Relaxed surfaces of Cu3Te2 (P21/m)

Miller indices refer to the conventional cell with roughly a = 6.1 Å, b = 4.0 Å, c = 8.1 Å, beta = 91.0°. A slab's termination, or an adsorbate's site, needn't be the most stable one. Unless it was free, the lattice is the bulk crystal's, which may come from another functional.

A (100) slab (12 Cu and 8 Te atoms), relaxed in r2SCAN:
20
Lattice="3.999 0 0 0 7.8953 0 0 0 24.1613" pbc="T T F"
Te 1 3.066 7.03
Te 1 6.861 7.167
Cu 2.999 4.95 7.384
Cu 1 1.07 8.775
Cu 2.999 2.954 8.902
Cu 1 4.874 9.039
Cu 2.999 6.891 8.951
Te 2.999 0.957 10.588
Cu 1 2.845 10.636
Te 2.999 4.956 10.739
Te 1 2.96 13.423
Cu 2.999 5.072 13.526
Te 1 6.96 13.574
Cu 2.999 3.042 15.122
Cu 1 1.026 15.21
Cu 1 4.963 15.259
Cu 2.999 6.847 15.387
Cu 1 2.966 16.777
Te 2.999 1.056 16.995
Te 2.999 4.851 17.131

A (100) slab with H added as an adsorbate (24 Cu, 1 H and 16 Te atoms), relaxed in r2SCAN with the first 20 atoms held:
41
Lattice="-7.998 0 0 -3.999 -7.8953 0 0 0 24.1613" pbc="T T F"
Te -6.998 -4.83 5.78
Te -2.999 -4.83 5.78
Te -6.998 -1.035 5.917
Te -2.999 -1.035 5.917
Cu -8.998 -2.945 6.134
Cu -4.999 -2.945 6.134
Cu -10.997 -6.826 7.525
Cu -6.998 -6.826 7.525
Cu -8.998 -4.941 7.652
Cu -4.999 -4.941 7.652
Cu -4.999 -1.004 7.701
Cu -1 -1.004 7.701
Cu -6.998 -3.021 7.789
Cu -2.999 -3.021 7.789
Te -8.998 -6.939 9.338
Te -4.999 -6.939 9.338
Cu -6.998 -5.05 9.386
Cu -2.999 -5.05 9.386
Te -8.998 -2.939 9.489
Te -4.999 -2.939 9.489
Te -6.836 -4.977 12.13
Te -2.891 -4.914 12.177
Cu -9.146 -2.872 12.334
Cu -5.148 -2.775 12.25
Te -3.115 -0.989 12.261
Te -7.165 -0.934 12.342
Cu -8.838 -5.077 13.73
Cu -6.818 -6.997 13.869
Cu -10.871 -6.848 13.946
Cu -4.825 -4.83 13.882
Cu -7.129 -2.994 13.891
Cu -3.221 -2.86 14.093
Cu -5.108 -0.968 14.099
Cu -1.132 -1.154 14.195
Cu -6.866 -5.081 15.354
Cu -2.759 -4.911 15.453
Te -4.877 -6.84 15.692
Te -8.861 -6.767 15.761
Te -5.433 -2.99 15.822
Te -1.542 -2.739 16.239
H -2.754 -1.813 16.953

A (100) slab with H added as an adsorbate (24 Cu, 1 H and 16 Te atoms), relaxed in r2SCAN with the first 20 atoms held:
41
Lattice="-7.998 0 0 -3.999 -7.8953 0 0 0 24.1613" pbc="T T F"
Te -6.998 -4.83 5.78
Te -2.999 -4.83 5.78
Te -6.998 -1.035 5.917
Te -2.999 -1.035 5.917
Cu -8.998 -2.945 6.134
Cu -4.999 -2.945 6.134
Cu -10.997 -6.826 7.525
Cu -6.998 -6.826 7.525
Cu -8.998 -4.941 7.652
Cu -4.999 -4.941 7.652
Cu -4.999 -1.004 7.701
Cu -1 -1.004 7.701
Cu -6.998 -3.021 7.789
Cu -2.999 -3.021 7.789
Te -8.998 -6.939 9.338
Te -4.999 -6.939 9.338
Cu -6.998 -5.05 9.386
Cu -2.999 -5.05 9.386
Te -8.998 -2.939 9.489
Te -4.999 -2.939 9.489
Cu -8.998 -2.992 12.077
Te -6.956 -4.915 12.238
Te -3.042 -4.915 12.238
Cu -4.999 -2.733 12.276
Te -7.051 -0.967 12.421
Te -2.946 -0.967 12.421
Cu -10.316 -6.828 13.749
Cu -7.679 -6.828 13.749
Cu -8.998 -4.644 13.896
Cu -4.999 -4.744 14.006
Cu -1 -1.499 14.097
Cu -6.912 -2.971 14.151
Cu -3.085 -2.971 14.151
Cu -4.999 -1.092 14.199
H -1 -0.073 15.162
Cu -7.101 -5.093 15.534
Cu -2.897 -5.093 15.534
Te -8.998 -6.985 15.952
Te -4.999 -2.915 16.002
Te -4.999 -6.473 16.11
Te -8.998 -3.174 16.063

A (100) slab with H added as an adsorbate (24 Cu, 1 H and 16 Te atoms), relaxed in r2SCAN with the first 20 atoms held:
41
Lattice="-7.998 0 0 -3.999 -7.8953 0 0 0 24.1613" pbc="T T F"
Te -6.998 -4.83 5.78
Te -2.999 -4.83 5.78
Te -6.998 -1.035 5.917
Te -2.999 -1.035 5.917
Cu -8.998 -2.945 6.134
Cu -4.999 -2.945 6.134
Cu -10.997 -6.826 7.525
Cu -6.998 -6.826 7.525
Cu -8.998 -4.941 7.652
Cu -4.999 -4.941 7.652
Cu -4.999 -1.004 7.701
Cu -1 -1.004 7.701
Cu -6.998 -3.021 7.789
Cu -2.999 -3.021 7.789
Te -8.998 -6.939 9.338
Te -4.999 -6.939 9.338
Cu -6.998 -5.05 9.386
Cu -2.999 -5.05 9.386
Te -8.998 -2.939 9.489
Te -4.999 -2.939 9.489
Cu -5.169 -2.886 12.101
Te -2.975 -4.872 12.173
Te -7.027 -5.001 12.252
Cu -9.109 -2.773 12.281
Te -7.065 -0.966 12.377
Te -3.05 -0.921 12.445
Cu -5.909 -6.882 13.613
Cu -4.934 -4.628 13.834
Cu -11.037 -6.786 13.96
Cu -9.054 -4.811 13.974
Cu -7.104 -3.025 14.069
Cu -2.99 -2.899 14.096
Cu -5.092 -1.369 14.101
Cu -0.935 -1.165 14.299
Cu -6.843 -5.168 15.408
Te -8.757 -7.023 15.461
Cu -3.136 -4.837 15.595
Te -4.82 -6.878 15.931
Te -9.066 -3.115 16
Te -5.141 -3.121 16.015
H -9.616 -6.726 16.878

A (100) slab (24 Cu and 16 Te atoms), relaxed in r2SCAN with the first 20 atoms held:
40
Lattice="-7.998 0 0 -3.999 -7.8953 0 0 0 24.1613" pbc="T T F"
Te -6.998 -4.83 5.78
Te -2.999 -4.83 5.78
Te -6.998 -1.035 5.917
Te -2.999 -1.035 5.917
Cu -8.998 -2.945 6.134
Cu -4.999 -2.945 6.134
Cu -10.997 -6.826 7.525
Cu -6.998 -6.826 7.525
Cu -8.998 -4.941 7.652
Cu -4.999 -4.941 7.652
Cu -4.999 -1.004 7.701
Cu -1 -1.004 7.701
Cu -6.998 -3.021 7.789
Cu -2.999 -3.021 7.789
Te -8.998 -6.939 9.338
Te -4.999 -6.939 9.338
Cu -6.998 -5.05 9.386
Cu -2.999 -5.05 9.386
Te -8.998 -2.939 9.489
Te -4.999 -2.939 9.489
Te -6.994 -4.946 12.161
Te -2.994 -4.949 12.158
Cu -9.02 -2.828 12.262
Cu -5.027 -2.829 12.265
Te -7.022 -0.94 12.308
Te -3.026 -0.938 12.304
Cu -10.998 -6.882 13.949
Cu -8.995 -4.866 13.856
Cu -4.993 -4.864 13.855
Cu -7 -6.884 13.95
Cu -7.024 -2.939 13.991
Cu -3.018 -2.941 13.985
Cu -5.021 -1.052 14.121
Cu -1.026 -1.053 14.117
Cu -6.993 -4.934 15.501
Cu -2.997 -4.937 15.504
Te -9.003 -6.853 15.729
Te -5.005 -6.852 15.725
Te -5.005 -3.055 15.856
Te -9.011 -3.046 15.855

A (100) slab with CO added as an adsorbate (1 C, 24 Cu, 1 O and 16 Te atoms), relaxed in r2SCAN with the first 20 atoms held:
42
Lattice="-7.998 0 0 -3.999 -7.8953 0 0 0 24.1613" pbc="T T F"
Te -6.998 -4.83 5.78
Te -2.999 -4.83 5.78
Te -6.998 -1.035 5.917
Te -2.999 -1.035 5.917
Cu -8.998 -2.945 6.134
Cu -4.999 -2.945 6.134
Cu -10.997 -6.826 7.525
Cu -6.998 -6.826 7.525
Cu -8.998 -4.941 7.652
Cu -4.999 -4.941 7.652
Cu -4.999 -1.004 7.701
Cu -1 -1.004 7.701
Cu -6.998 -3.021 7.789
Cu -2.999 -3.021 7.789
Te -8.998 -6.939 9.338
Te -4.999 -6.939 9.338
Cu -6.998 -5.05 9.386
Cu -2.999 -5.05 9.386
Te -8.998 -2.939 9.489
Te -4.999 -2.939 9.489
Te -2.999 -4.951 12.163
Te -6.998 -4.923 12.168
Cu -9.005 -2.914 12.266
Cu -4.992 -2.914 12.266
Te -2.999 -1.009 12.263
Te -6.998 -0.877 12.302
Cu -6.998 -6.903 13.862
Cu -6.998 -2.913 13.947
Cu -10.997 -6.798 14.042
Cu -9.076 -4.873 13.959
Cu -4.919 -4.873 13.959
Cu -4.992 -1.063 14.027
Cu -1.006 -1.062 14.027
Cu -2.999 -2.999 14.089
Cu -6.998 -4.945 15.451
Te -8.921 -6.929 15.679
Te -5.075 -6.929 15.679
Te -8.925 -2.965 15.83
Te -5.072 -2.965 15.83
Cu -2.999 -4.914 15.853
C -2.999 -5.037 17.717
O -2.999 -5.088 18.849
